Relaxed structures: Fm-3m Al(100) on Fd-3m CoAl2O4(100)

4 cells of Al(100) on 1 of CoAl2O4(100), with [01-1] along [011]; the film is strained by +1.4% and +1.4% in the plane and −1.4% along its normal. The learned potential PET-MAD placed the film on the substrate, for up to three pairs of terminations. DFT then relaxed up to 6 Å on each side of the interface, with the rest of the substrate held and the rest of the film rigid, and the same atoms of each slab alone.

The interface (42 Al, 9 Co and 36 O atoms), relaxed in r2SCAN+rVV10:
87
Lattice="5.7049 0 0 0 5.7049 0 0 0 44.8" pbc="T T F"
O 1.215 5.287 7.292
O 4.208 3.502 7.782
Al 5.591 4.462 7.871
Co 2.369 5.655 8.681
Al 4.192 2.875 9.504
O 5.655 1.711 9.591
O 0.076 4.184 9.645
O 2.759 1.579 9.713
Al 1.321 2.836 9.932
O 2.737 4.114 9.869
Co 5.692 0.146 10.712
O 4.084 2.843 11.574
Al 2.868 1.418 11.734
O 1.577 2.819 11.719
Al 2.855 4.276 11.734
O 1.582 0.011 11.842
O 4.117 0.002 11.833
Co 5.626 2.852 12.75
O 2.852 1.263 13.631
O 2.852 4.442 13.631
Al 1.426 0 13.746
Al 4.279 0 13.746
O 0 1.263 13.862
O 0 4.442 13.862
Co 2.852 2.852 14.755
O 1.263 0 15.648
O 4.442 0 15.648
Al 0 1.426 15.763
Al 0 4.279 15.763
O 1.263 2.852 15.879
O 4.442 2.852 15.879
Co 2.852 0 16.772
O 0 1.59 17.665
O 0 4.115 17.665
Al 1.426 2.852 17.78
Al 4.279 2.852 17.78
O 2.852 1.59 17.896
O 2.852 4.115 17.896
Co 0 0 18.789
O 1.59 2.852 19.682
O 4.115 2.852 19.682
Al 2.852 1.426 19.797
Al 2.852 4.279 19.797
O 1.59 0 19.913
O 4.115 0 19.913
Co 0 2.797 20.804
O 2.849 1.26 21.709
O 2.848 4.444 21.696
Al 1.435 0 21.814
Al 4.272 0.003 21.83
O 0.006 4.441 21.863
O 0.01 1.226 21.963
Co 2.732 2.86 22.812
Al 5.703 4.199 23.674
O 4.446 5.618 23.744
O 1.272 5.642 23.794
Al 0.057 1.383 23.913
O 1.168 2.848 23.914
O 4.414 2.819 23.852
Co 2.855 5.699 25.012
Al 3.742 2.366 25.465
O 5.334 1.523 25.757
O 3.242 3.967 25.99
Al 5.65 1.073 27.43
Al 2.65 1.07 27.593
Al 2.643 4.017 27.637
Al 5.665 4.073 27.712
Al 4.171 2.543 29.438
Al 1.292 2.53 29.525
Al 4.173 5.436 29.502
Al 1.297 5.419 29.639
Al 2.737 1.132 31.586
Al 5.567 1.124 31.591
Al 2.728 3.966 31.575
Al 5.561 3.961 31.613
Al 1.304 2.55 33.602
Al 4.157 2.55 33.602
Al 1.304 5.402 33.602
Al 4.157 5.402 33.602
Al 2.729 1.123 35.593
Al 5.581 1.123 35.593
Al 2.729 3.975 35.593
Al 5.581 3.975 35.593
Al 1.302 2.547 37.6
Al 4.155 2.547 37.6
Al 1.302 5.399 37.6
Al 4.155 5.399 37.6

The slab of Fd-3m CoAl2O4(100) alone (18 Al, 9 Co and 36 O atoms), relaxed in r2SCAN+rVV10:
63
Lattice="5.7049 0 0 0 5.7049 0 0 0 32" pbc="T T F"
O 1.215 5.287 6.539
O 4.208 3.502 7.029
Al 5.591 4.462 7.118
Co 2.369 5.655 7.928
O 5.655 1.711 8.838
Al 4.192 2.875 8.751
O 0.076 4.184 8.892
O 2.759 1.579 8.96
O 2.737 4.114 9.116
Al 1.321 2.836 9.178
Co 5.692 0.146 9.959
O 4.084 2.843 10.82
Al 2.868 1.418 10.98
O 1.577 2.819 10.965
Al 2.855 4.276 10.98
O 1.582 0.011 11.088
O 4.117 0.002 11.079
Co 5.626 2.852 11.996
O 2.852 1.263 12.878
O 2.852 4.442 12.878
Al 1.426 0 12.993
Al 4.279 0 12.993
O 0 1.263 13.109
O 0 4.442 13.109
Co 2.852 2.852 14.002
O 1.263 0 14.895
O 4.442 0 14.895
Al 0 1.426 15.01
Al 0 4.279 15.01
O 1.263 2.852 15.126
O 4.442 2.852 15.126
Co 2.852 0 16.019
O 0 1.59 16.912
O 0 4.115 16.912
Al 1.426 2.852 17.027
Al 4.279 2.852 17.027
O 2.852 1.59 17.143
O 2.852 4.115 17.143
Co 0 0 18.036
O 1.59 2.852 18.928
O 4.115 2.852 18.928
Al 2.852 1.426 19.044
Al 2.852 4.279 19.044
O 1.59 0 19.16
O 4.115 0 19.16
Co 0.004 2.777 20.047
O 2.848 4.431 20.944
O 2.852 1.268 20.966
Al 4.29 5.685 21.048
Al 1.447 0.02 21.088
O 0.07 4.423 21.091
O 0.006 1.229 21.225
Co 2.672 2.857 22.092
Al 0.056 4.191 22.897
O 4.456 5.565 22.879
O 4.39 2.941 23.111
O 1.267 5.636 23.123
Al 5.605 1.331 23.237
O 1.115 2.757 23.285
Co 3.076 5.598 24.303
Al 3.741 2.758 24.777
O 4.512 1.242 24.926
O 3.05 4.127 25.423

The strained slab of Fm-3m Al(100) alone (24 Al atoms), relaxed in r2SCAN+rVV10:
24
Lattice="5.7049 0 0 0 5.7049 0 0 0 23.04" pbc="T T F"
Al 2.727 1.117 6.391
Al 5.58 1.117 6.391
Al 2.727 3.969 6.391
Al 5.58 3.969 6.391
Al 1.301 2.543 8.4
Al 4.154 2.543 8.4
Al 1.301 5.396 8.4
Al 4.154 5.396 8.4
Al 2.728 1.117 10.468
Al 5.581 1.117 10.468
Al 2.728 3.97 10.468
Al 5.581 3.97 10.468
Al 1.302 2.543 12.519
Al 4.155 2.543 12.519
Al 1.302 5.396 12.519
Al 4.155 5.396 12.519
Al 2.727 1.116 14.51
Al 5.58 1.116 14.51
Al 2.727 3.969 14.51
Al 5.58 3.969 14.51
Al 1.3 2.54 16.517
Al 4.153 2.54 16.517
Al 1.3 5.393 16.517
Al 4.153 5.393 16.517

The interface (42 Al, 9 Co and 36 O atoms), relaxed in r2SCAN+rVV10:
87
Lattice="5.7049 0 0 0 5.7049 0 0 0 44.8" pbc="T T F"
O 1.255 5.503 7.283
O 4.094 4.053 7.802
Al 5.629 4.783 7.95
Co 2.711 5.496 8.442
O 5.605 1.723 9.458
Al 4.186 2.963 9.497
O 2.789 1.593 9.611
O 0.092 4.169 9.625
Al 1.335 2.791 9.848
O 2.704 4.104 9.861
Co 5.703 0.186 10.667
O 4.094 2.85 11.517
Al 2.879 1.41 11.656
O 1.567 2.779 11.656
Al 2.834 4.267 11.694
O 1.576 0.01 11.789
O 4.118 0 11.776
Co 5.632 2.852 12.699
O 2.852 1.263 13.577
O 2.852 4.442 13.577
Al 1.426 0 13.692
Al 4.279 0 13.692
O 0 1.263 13.808
O 0 4.442 13.808
Co 2.852 2.852 14.701
O 1.263 0 15.594
O 4.442 0 15.594
Al 0 1.426 15.709
Al 0 4.279 15.709
O 1.263 2.852 15.825
O 4.442 2.852 15.825
Co 2.852 0 16.718
O 0 1.59 17.611
O 0 4.115 17.611
Al 1.426 2.852 17.726
Al 4.279 2.852 17.726
O 2.852 1.59 17.842
O 2.852 4.115 17.842
Co 0 0 18.735
O 1.59 2.852 19.628
O 4.115 2.852 19.628
Al 2.852 1.426 19.743
Al 2.852 4.279 19.743
O 1.59 0 19.859
O 4.115 0 19.859
Co 0 2.854 20.734
Al 1.429 0.001 21.746
O 2.849 1.269 21.66
O 2.849 4.437 21.66
Al 4.261 0.001 21.762
O 5.683 1.254 21.844
O 5.683 4.453 21.845
Co 2.807 2.853 22.847
O 1.248 0.002 23.668
O 4.485 0.002 23.702
Al 0.035 1.452 23.695
Al 0.035 4.256 23.697
O 1.155 2.854 23.805
O 4.448 2.854 24.022
Co 2.836 0.003 24.816
Al 3.934 2.855 25.78
O 2.8 1.512 25.976
O 2.805 4.201 25.978
Al 5.374 1.396 27.566
Al 5.376 4.326 27.562
Al 2.344 1.387 27.692
Al 2.346 4.331 27.693
Al 3.888 0.008 29.497
Al 3.856 2.861 29.473
Al 0.948 2.861 29.556
Al 0.953 0.008 29.653
Al 2.405 1.44 31.577
Al 5.234 1.436 31.613
Al 2.404 4.283 31.578
Al 5.234 4.286 31.613
Al 0.976 0.009 33.597
Al 3.828 0.009 33.597
Al 0.976 2.861 33.597
Al 3.828 2.861 33.597
Al 2.401 1.434 35.588
Al 5.253 1.434 35.588
Al 2.401 4.286 35.588
Al 5.253 4.286 35.588
Al 0.974 0.006 37.596
Al 3.826 0.006 37.596
Al 0.974 2.858 37.596
Al 3.826 2.858 37.596

The slab of Fd-3m CoAl2O4(100) alone (18 Al, 9 Co and 36 O atoms), relaxed in r2SCAN+rVV10:
63
Lattice="5.7049 0 0 0 5.7049 0 0 0 32" pbc="T T F"
O 1.255 5.503 6.563
O 4.094 4.053 7.082
Al 5.629 4.783 7.229
Co 2.711 5.496 7.721
O 5.605 1.723 8.738
Al 4.186 2.963 8.777
O 2.789 1.593 8.891
O 0.092 4.169 8.905
Al 1.335 2.791 9.127
O 2.704 4.104 9.141
Co 5.703 0.186 9.947
O 4.094 2.85 10.797
Al 2.879 1.41 10.936
O 1.567 2.779 10.935
Al 2.834 4.267 10.974
O 1.576 0.01 11.069
O 4.118 0 11.056
Co 5.632 2.852 11.979
O 2.852 1.263 12.856
O 2.852 4.442 12.856
Al 1.426 0 12.972
Al 4.279 0 12.972
O 0 1.263 13.087
O 0 4.442 13.087
Co 2.852 2.852 13.98
O 1.263 0 14.873
O 4.442 0 14.873
Al 0 1.426 14.989
Al 0 4.279 14.989
O 1.263 2.852 15.104
O 4.442 2.852 15.104
Co 2.852 0 15.997
O 0 1.59 16.89
O 0 4.115 16.89
Al 1.426 2.852 17.006
Al 4.279 2.852 17.006
O 2.852 1.59 17.121
O 2.852 4.115 17.121
Co 0 0 18.014
O 1.59 2.852 18.907
O 4.115 2.852 18.907
Al 2.852 1.426 19.023
Al 2.852 4.279 19.023
O 1.59 0 19.138
O 4.115 0 19.138
Co 0.004 2.929 20.026
O 2.849 1.274 20.922
O 2.853 4.437 20.945
Al 4.29 0.02 21.026
O 0.07 1.282 21.07
Al 1.447 5.686 21.066
O 0.007 4.477 21.203
Co 2.671 2.849 22.069
O 4.455 0.142 22.858
Al 0.054 1.515 22.876
O 1.266 0.07 23.101
O 4.388 2.764 23.089
Al 5.603 4.375 23.215
O 1.114 2.949 23.262
Co 3.074 0.108 24.28
Al 3.738 2.947 24.754
O 4.508 4.464 24.903
O 3.047 1.578 25.4
